Relaxed crystal structures

K2HfO3 (C2/m), relaxed in r2SCAN:
{"group": "C2/m", "cell": {"a": 5.843, "b": 10.099, "c": 6.516, "beta": 107.9}, "sites": [["Hf", "4g", 0, 0.1672, 0], ["K", "2b", 0, 0.5, 0], ["K", "2c", 0, 0, 0.5], ["K", "4h", 0, 0.6547, 0.5], ["O", "4i", 0.1672, 0, 0.1859], ["O", "8j", 0.2641, 0.3008, 0.1882]]}

K2SrHfO4 (P2/c), relaxed in r2SCAN:
{"group": "P2/c", "cell": {"a": 6.532, "b": 7.042, "c": 5.882, "beta": 108.35}, "sites": [["Hf", "2e", 0, 0.1226, 0.25], ["Sr", "2e", 0, 0.6241, 0.25], ["K", "2f", 0.5, 0.3674, 0.25], ["K", "2f", 0.5, 0.8827, 0.25], ["O", "4g", 0.1768, 0.1007, -0.0003], ["O", "4g", 0.1963, 0.6686, 0.9489]]}

K2BaHfO4 (P2/c), relaxed in r2SCAN:
{"group": "P2/c", "cell": {"a": 6.581, "b": 7.404, "c": 5.986, "beta": 108.78}, "sites": [["Hf", "2e", 0, 0.1148, 0.25], ["Ba", "2e", 0, 0.6223, 0.25], ["K", "2f", 0.5, 0.3443, 0.25], ["K", "2f", 0.5, 0.8875, 0.25], ["O", "4g", 0.1748, 0.0957, 0.0018], ["O", "4g", 0.2015, 0.688, 0.9394]]}

Y4Th2HfO12 (P-1), relaxed in r2SCAN:
{"group": "P-1", "cell": {"a": 6.599, "b": 6.595, "c": 6.535, "alpha": 99.24, "beta": 98.37, "gamma": 99.46}, "sites": [["Hf", "1a", 0, 0, 0], ["Th", "2i", 0.1429, 0.3018, 0.6092], ["Y", "2i", 0.5997, 0.1346, 0.2945], ["Y", "2i", 0.307, 0.6124, 0.1371], ["O", "2i", 0.3064, 0.9487, 0.075], ["O", "2i", 0.0782, 0.3108, 0.9572], ["O", "2i", 0.9405, 0.066, 0.3086], ["O", "2i", 0.4167, 0.5684, 0.8214], ["O", "2i", 0.823, 0.4099, 0.5674], ["O", "2i", 0.5635, 0.8234, 0.4127]]}
